Relaxed structures from a DFT study of these cases:
- F in place of one Rh atom 4.0 Å below the Rh(110) surface
- F in place of one Rh atom 5.2 Å below the Rh(110) surface

They can include metastable forms, forms that only their symmetry keeps from distorting, and reference structures, such as a clean host or a free molecule. Many lattices were held, and may come from another functional. Learned potentials proposed many of the starting structures, and made any amorphous part.

A slab (1 F and 47 Rh atoms), relaxed in rev-vdW-DF2 with the first 12 atoms held:
48
Lattice="8.0755 0 0 -2.6918 7.6136 0 0 0 22.9" pbc="T T F"
Rh 5.832 0.634 5.5
Rh 1.346 1.903 5.5
Rh 4.935 3.172 5.5
Rh 0.449 4.441 5.5
Rh 4.038 5.71 5.5
Rh -0.449 6.979 5.5
Rh 0 0 6.846
Rh 3.589 1.269 6.846
Rh -0.897 2.538 6.846
Rh 2.692 3.807 6.846
Rh -1.794 5.076 6.846
Rh 1.794 6.345 6.846
Rh 5.828 0.633 8.14
Rh 1.349 1.905 8.141
Rh 4.931 3.172 8.145
Rh 0.451 4.443 8.144
Rh 4.035 5.71 8.145
Rh -0.448 6.981 8.146
Rh 0.004 0.001 9.534
Rh 3.589 1.269 9.534
Rh 7.175 2.538 9.513
Rh 2.695 3.808 9.538
Rh -1.794 5.075 9.539
Rh 1.792 6.342 9.54
Rh 5.837 0.637 10.806
Rh 1.343 1.904 10.81
Rh 4.93 3.166 10.826
Rh 0.443 4.434 10.815
Rh 4.042 5.711 10.814
Rh -0.436 6.979 10.827
Rh 3.587 1.264 12.182
Rh 7.168 2.551 12.192
Rh 2.695 3.805 12.179
Rh -1.795 5.078 12.216
Rh 1.802 6.343 12.188
Rh 5.383 7.608 12.176
Rh 4.947 3.194 13.544
Rh 0.417 4.451 13.538
Rh 4.071 5.699 13.545
Rh 5.832 0.647 13.558
Rh 1.328 1.908 13.559
Rh -0.465 6.952 13.554
Rh -2.686 7.604 14.738
Rh 3.577 1.271 14.761
Rh -0.868 2.541 14.798
Rh 2.694 3.813 14.751
Rh 1.793 6.345 14.754
F 6.699 2.607 16.646

A slab (1 F and 47 Rh atoms), relaxed in rev-vdW-DF2 with the first 12 atoms held:
48
Lattice="8.0755 0 0 -2.6918 7.6136 0 0 0 22.9" pbc="T T F"
Rh 5.832 0.634 5.5
Rh 1.346 1.903 5.5
Rh 4.935 3.172 5.5
Rh 0.449 4.441 5.5
Rh 4.038 5.71 5.5
Rh -0.449 6.979 5.5
Rh 0 0 6.846
Rh 3.589 1.269 6.846
Rh -0.897 2.538 6.846
Rh 2.692 3.807 6.846
Rh -1.794 5.076 6.846
Rh 1.794 6.345 6.846
Rh 5.827 0.634 8.14
Rh 1.348 1.903 8.141
Rh 4.934 3.17 8.146
Rh 0.451 4.441 8.145
Rh 4.034 5.708 8.144
Rh -0.446 6.979 8.145
Rh 0.003 0 9.512
Rh 3.589 1.269 9.535
Rh 7.175 2.537 9.533
Rh 2.694 3.809 9.54
Rh -1.795 5.076 9.539
Rh 1.79 6.343 9.538
Rh 5.836 0.632 10.808
Rh 1.343 1.903 10.81
Rh 4.923 3.172 10.828
Rh 0.444 4.44 10.815
Rh 4.046 5.719 10.813
Rh -0.443 6.985 10.827
Rh 3.596 1.271 12.185
Rh -0.9 2.542 12.177
Rh 2.689 3.811 12.184
Rh -1.794 5.074 12.216
Rh 1.79 6.346 12.18
Rh 5.386 7.598 12.193
Rh 0.418 4.451 13.54
Rh 4.061 5.699 13.535
Rh 5.842 0.628 13.557
Rh 1.34 1.888 13.559
Rh 4.951 3.199 13.556
Rh -0.47 6.953 13.552
Rh 7.173 2.549 14.738
Rh 1.787 6.337 14.749
Rh 0.02 0.019 14.8
Rh 3.594 1.267 14.767
Rh 2.692 3.801 14.753
F 5.106 7.251 16.655

A slab (1 F and 47 Rh atoms), relaxed in rev-vdW-DF2 with the first 12 atoms held:
48
Lattice="8.0755 0 0 -2.6918 7.6136 0 0 0 22.9" pbc="T T F"
Rh 5.832 0.634 5.5
Rh 1.346 1.903 5.5
Rh 4.935 3.172 5.5
Rh 0.449 4.441 5.5
Rh 4.038 5.71 5.5
Rh -0.449 6.979 5.5
Rh 0 0 6.846
Rh 3.589 1.269 6.846
Rh -0.897 2.538 6.846
Rh 2.692 3.807 6.846
Rh -1.794 5.076 6.846
Rh 1.794 6.345 6.846
Rh 5.828 0.633 8.141
Rh 1.35 1.904 8.141
Rh 4.934 3.17 8.146
Rh 0.451 4.441 8.146
Rh 4.034 5.708 8.145
Rh -0.445 6.979 8.145
Rh 0.003 0.001 9.51
Rh 3.589 1.269 9.535
Rh 7.175 2.537 9.534
Rh 2.695 3.809 9.541
Rh -1.795 5.076 9.539
Rh 1.791 6.343 9.539
Rh 5.837 0.632 10.809
Rh 1.342 1.901 10.808
Rh 4.923 3.172 10.828
Rh 0.444 4.44 10.815
Rh 4.045 5.718 10.814
Rh -0.444 6.985 10.826
Rh 3.595 1.273 12.184
Rh -0.898 2.542 12.176
Rh 2.687 3.81 12.188
Rh 6.281 5.073 12.216
Rh 1.789 6.346 12.181
Rh -2.685 7.598 12.193
Rh 0.416 4.452 13.543
Rh 4.065 5.701 13.539
Rh -0.466 6.956 13.549
Rh 5.848 0.63 13.557
Rh 1.342 1.888 13.558
Rh 4.952 3.2 13.556
Rh 7.172 2.55 14.739
Rh 8.07 0.008 14.802
Rh 3.598 1.266 14.765
Rh 2.694 3.802 14.755
Rh 1.789 6.337 14.75
F -2.541 7.321 16.688

A slab (1 F and 47 Rh atoms), relaxed in rev-vdW-DF2 with the first 12 atoms held:
48
Lattice="8.0755 0 0 -2.6918 7.6136 0 0 0 22.9" pbc="T T F"
Rh 5.832 0.634 5.5
Rh 1.346 1.903 5.5
Rh 4.935 3.172 5.5
Rh 0.449 4.441 5.5
Rh 4.038 5.71 5.5
Rh -0.449 6.979 5.5
Rh 0 0 6.846
Rh 3.589 1.269 6.846
Rh -0.897 2.538 6.846
Rh 2.692 3.807 6.846
Rh -1.794 5.076 6.846
Rh 1.794 6.345 6.846
Rh 5.83 0.635 8.142
Rh 1.348 1.904 8.141
Rh 4.936 3.172 8.134
Rh 0.447 4.441 8.144
Rh 4.04 5.708 8.141
Rh -0.449 6.98 8.144
Rh 8.073 0.001 9.532
Rh 3.576 1.267 9.543
Rh 7.173 2.54 9.533
Rh 2.699 3.807 9.529
Rh -1.782 5.072 9.545
Rh 1.796 6.345 9.537
Rh 5.831 0.641 10.812
Rh 1.34 1.907 10.811
Rh 0.457 4.438 10.817
Rh 4.042 5.706 10.803
Rh -0.45 6.979 10.83
Rh 4.933 3.171 10.854
Rh 0.014 0.002 12.177
Rh 3.594 1.286 12.176
Rh 7.16 2.546 12.175
Rh 2.712 3.795 12.176
Rh 6.28 5.057 12.181
Rh 1.78 6.343 12.182
Rh 5.827 0.652 13.525
Rh 4.036 5.712 13.491
Rh 1.359 1.914 13.573
Rh 0.473 4.424 13.599
Rh -0.473 6.933 13.63
Rh 3.622 1.275 14.698
Rh 7.14 2.527 14.705
Rh 2.838 3.774 14.721
Rh 6.195 4.969 14.721
Rh 1.82 6.359 14.756
Rh 5.35 7.608 14.754
F 4.643 4.017 15.846

A slab (1 F and 47 Rh atoms), relaxed in rev-vdW-DF2 with the first 12 atoms held:
48
Lattice="8.0755 0 0 -2.6918 7.6136 0 0 0 22.9" pbc="T T F"
Rh 5.832 0.634 5.5
Rh 1.346 1.903 5.5
Rh 4.935 3.172 5.5
Rh 0.449 4.441 5.5
Rh 4.038 5.71 5.5
Rh -0.449 6.979 5.5
Rh 0 0 6.846
Rh 3.589 1.269 6.846
Rh -0.897 2.538 6.846
Rh 2.692 3.807 6.846
Rh -1.794 5.076 6.846
Rh 1.794 6.345 6.846
Rh 1.345 1.911 8.141
Rh 4.937 3.173 8.063
Rh 0.449 4.433 8.143
Rh -0.449 6.98 8.148
Rh 5.832 0.637 8.152
Rh 4.038 5.708 8.151
Rh 0.001 0.002 9.539
Rh 3.577 1.238 9.532
Rh -0.873 2.523 9.539
Rh 2.662 3.824 9.539
Rh -1.784 5.101 9.53
Rh 1.791 6.342 9.539
F 4.907 3.16 10.292
Rh 5.837 0.619 10.82
Rh 1.361 1.907 10.819
Rh 0.428 4.436 10.819
Rh 4.032 5.725 10.819
Rh -0.451 6.978 10.822
Rh 0.003 0.002 12.176
Rh 3.59 1.275 12.166
Rh 7.167 2.542 12.168
Rh 2.697 3.803 12.171
Rh 6.275 5.066 12.164
Rh 1.788 6.341 12.176
Rh 5.825 0.645 13.544
Rh 4.932 3.171 13.512
Rh 4.041 5.698 13.544
Rh 1.342 1.905 13.565
Rh 0.446 4.437 13.564
Rh -0.451 6.978 13.556
Rh 3.572 1.266 14.75
Rh -1.782 5.077 14.749
Rh 7.167 2.538 14.755
Rh 2.698 3.805 14.755
Rh 1.805 6.349 14.761
Rh 5.369 7.608 14.76

A slab (1 F and 47 Rh atoms), relaxed in rev-vdW-DF2 with the first 12 atoms held:
48
Lattice="8.0755 0 0 -2.6918 7.6136 0 0 0 22.9" pbc="T T F"
Rh 5.832 0.634 5.5
Rh 1.346 1.903 5.5
Rh 4.935 3.172 5.5
Rh 0.449 4.441 5.5
Rh 4.038 5.71 5.5
Rh -0.449 6.979 5.5
Rh 0 0 6.846
Rh 3.589 1.269 6.846
Rh -0.897 2.538 6.846
Rh 2.692 3.807 6.846
Rh -1.794 5.076 6.846
Rh 1.794 6.345 6.846
Rh 5.834 0.636 8.132
Rh 1.354 1.912 8.133
Rh 4.924 3.175 8.133
Rh 0.458 4.439 8.131
Rh 4.029 5.701 8.134
Rh -0.45 6.978 8.131
Rh 0 -0.001 9.516
Rh 3.596 1.257 9.52
Rh -0.883 2.541 9.522
Rh 6.266 5.072 9.521
Rh 1.79 6.358 9.52
F 2.675 3.808 9.995
Rh 5.834 0.637 10.799
Rh 1.333 1.874 10.799
Rh 4.964 3.159 10.803
Rh 0.419 4.457 10.802
Rh 4.052 5.738 10.8
Rh -0.448 6.977 10.798
Rh 0.002 0.001 12.155
Rh 3.588 1.274 12.15
Rh -0.895 2.545 12.165
Rh 2.694 3.808 12.184
Rh 6.283 5.068 12.163
Rh 1.797 6.341 12.15
Rh 1.326 1.893 13.528
Rh 4.059 5.721 13.529
Rh 5.832 0.635 13.552
Rh 4.945 3.172 13.564
Rh 0.441 4.442 13.565
Rh -0.445 6.979 13.552
Rh 3.589 1.268 14.744
Rh 2.693 3.807 14.703
Rh 1.796 6.347 14.745
Rh 0.001 0 14.75
Rh 7.174 2.535 14.759
Rh -1.79 5.079 14.758
